Relaxed surfaces of CaMg3P4Zn2 (P-3m1)

Miller indices refer to the conventional cell with roughly a = 4.1 Å, c = 13.4 Å. A slab's termination, or an adsorbate's site, needn't be the most stable one. Unless it was free, the lattice is the bulk crystal's, which may come from another functional.

A (01-12) slab (4 Ca, 12 Mg, 16 P and 8 Zn atoms), relaxed in r2SCAN:
40
Lattice="4.069 0 0 0 15.0959 0 0 0 26.3377" pbc="T T F"
Mg 2.035 4.418 7.685
Zn 0 11.775 8.049
P 0 5.748 8.058
P 2.035 12.998 8.283
Ca 0 0.02 8.57
Mg 2.035 7.619 8.609
P 2.035 2.136 8.676
P 0 9.459 8.653
Zn 0 3.251 9.455
Mg 2.035 10.629 9.507
Mg 0 5.98 10.563
Zn 2.035 13.357 10.729
P 2.035 7.273 11.272
P 0 14.601 11.409
Ca 2.035 1.653 11.604
Mg 0 9.189 11.557
P 0 3.774 11.845
P 2.035 11.085 11.953
Zn 2.035 4.985 12.509
Mg 0 12.344 12.611
Mg 2.035 7.688 13.726
Zn 0 15.047 13.829
P 0 8.947 14.385
P 2.035 1.161 14.493
Ca 0 3.283 14.734
Mg 2.035 10.843 14.78
P 2.035 5.43 14.928
P 0 12.758 15.066
Zn 0 6.674 15.608
Mg 2.035 14.051 15.775
Mg 0 9.402 16.831
Zn 2.035 1.685 16.882
P 0 2.8 17.662
P 2.035 10.572 17.685
Mg 0 12.412 17.729
Ca 2.035 4.916 17.767
P 0 7.033 18.055
Zn 2.035 8.256 18.288
P 2.035 14.284 18.279
Mg 0 0.518 18.653

A (0001) slab (1 Ca, 3 Mg, 4 P and 2 Zn atoms), relaxed in r2SCAN with the first 4 atoms held:
10
Lattice="4.069 0 0 -2.0345 3.5239 0 0 0 26.5808" pbc="T T F"
P 0 2.349 11.381
Mg 2.035 1.175 12.193
Zn 0 2.349 13.982
P 2.035 1.175 14.745
Mg 0 2.349 7.59
P 2.035 1.175 8.267
Mg 0 0 9.863
Ca 0 0 16.511
P 0 2.349 18.399
Zn 2.035 1.175 18.742

A (01-13) slab (4 Ca, 12 Mg, 16 P and 8 Zn atoms), relaxed in r2SCAN with the first 17 atoms held:
40
Lattice="4.069 0 0 -2.0345 17.0286 0 0 0 25.3392" pbc="T T F"
P 2.035 11.537 10.632
P 2.035 7.68 10.69
Mg 0 9.608 10.661
Mg 0 12.902 11.049
Zn 0 15.763 11.78
P 0 4.313 11.857
Ca 2.035 2.188 12.042
P 0 0.062 12.227
Zn 2.035 5.641 12.304
Mg 2.035 8.502 13.035
Mg 2.035 11.796 13.423
P 0 13.724 13.395
P 0 9.867 13.452
Mg 2.035 15.09 13.812
Zn 0 0.922 14.543
P 2.035 6.501 14.62
Ca 0 4.375 14.805
Mg 2.035 4.158 7.645
P 0 5.495 7.847
P 0 9.286 7.916
Mg 2.035 7.534 8.043
Mg 2.035 10.559 8.254
P 2.035 2.121 9.084
Ca 0 0.121 9.326
P 0 14.948 9.428
Zn 2.035 13.736 9.461
Zn 0 3.438 9.577
Mg 0 6.306 10.232
P 2.035 2.152 15.059
Zn 0 7.812 15.091
Mg 0 10.758 15.764
Mg 0 13.847 16.079
P 2.035 15.81 16.235
P 2.035 12.08 16.368
Mg 2.035 0.114 16.524
Zn 2.035 3.459 17.112
P 0 8.677 17.395
Zn 2.035 9.909 17.405
Ca 2.035 6.504 17.557
P 0 4.42 17.72

A (01-11) slab (8 Ca, 24 Mg, 32 P and 16 Zn atoms), relaxed in r2SCAN:
80
Lattice="8.1381 0 0 -2.0345 13.807 0 0 0 28.6487" pbc="T T F"
Mg 0 6.996 7.973
Zn 2.005 10.758 8.054
Zn 6.133 10.755 8.053
P 1.968 8.399 8.17
P 6.17 8.398 8.17
P 4.07 11.82 8.537
P -0.001 11.942 8.581
Mg 4.069 9.148 9.094
Ca 4.088 0 9.322
Mg 0 9.462 9.327
Ca 6.083 13.805 9.312
Mg 2.117 4.36 9.362
Mg 6.022 4.36 9.364
P 2.051 1.973 9.891
P 6.089 1.973 9.902
P 0 5.474 9.967
P 4.07 5.589 10.104
Mg 2.071 7.443 10.81
Mg 6.067 7.444 10.81
Zn 0.004 2.871 10.852
Zn 4.066 2.939 10.936
Zn 4.069 11.597 10.983
Zn 0 11.698 11.079
P 4.07 9.148 11.642
P -0.001 9.135 11.769
P 2.053 12.672 11.98
P 6.085 12.679 11.978
Mg 0 5.397 12.53
Ca 2.041 0.907 12.634
Mg 4.07 5.369 12.587
Mg 6.084 10.215 12.649
Ca 6.098 0.897 12.656
Mg 2.054 10.211 12.651
P 0 2.948 13.28
P 4.071 2.916 13.348
P 2.02 6.465 13.501
P 6.119 6.465 13.504
Zn 2.027 3.98 14.21
Zn 6.111 3.98 14.211
Mg 4.071 8.238 14.293
Mg -0.002 8.267 14.356
Zn 2.042 12.525 14.438
Zn 6.096 12.525 14.438
P 2.049 10.04 15.147
P 6.088 10.04 15.145
P -0.002 13.589 15.3
P 4.07 13.557 15.369
Ca 0.005 1.801 15.992
Ca 4.063 1.792 16.015
Mg 2.015 6.294 15.997
Mg 6.123 6.29 16
Mg -0.001 11.136 16.062
Mg 4.069 11.108 16.118
P 2.016 3.833 16.668
P 6.122 3.826 16.671
P 4.07 7.37 16.88
P -0.001 7.357 17.007
Zn 4.069 4.807 17.57
Zn 0 4.908 17.666
Zn 0.003 13.566 17.713
Mg 1.998 9.063 17.838
Mg 6.14 9.061 17.839
Zn 4.065 13.634 17.796
P -0.001 10.916 18.545
P 0.014 0.725 18.747
P 4.069 11.031 18.682
P 4.053 0.726 18.758
Ca 2.015 2.698 19.327
Ca 6.124 2.7 19.336
Mg 4.069 7.043 19.322
Mg 1.952 12.145 19.287
Mg 6.186 12.145 19.285
Mg 0 7.358 19.554
P 4.07 4.563 20.068
P -0.001 4.685 20.111
P 2.101 8.106 20.478
P 6.037 8.107 20.479
Zn 2.064 5.748 20.595
Zn 6.074 5.75 20.595
Mg 4.069 9.509 20.676
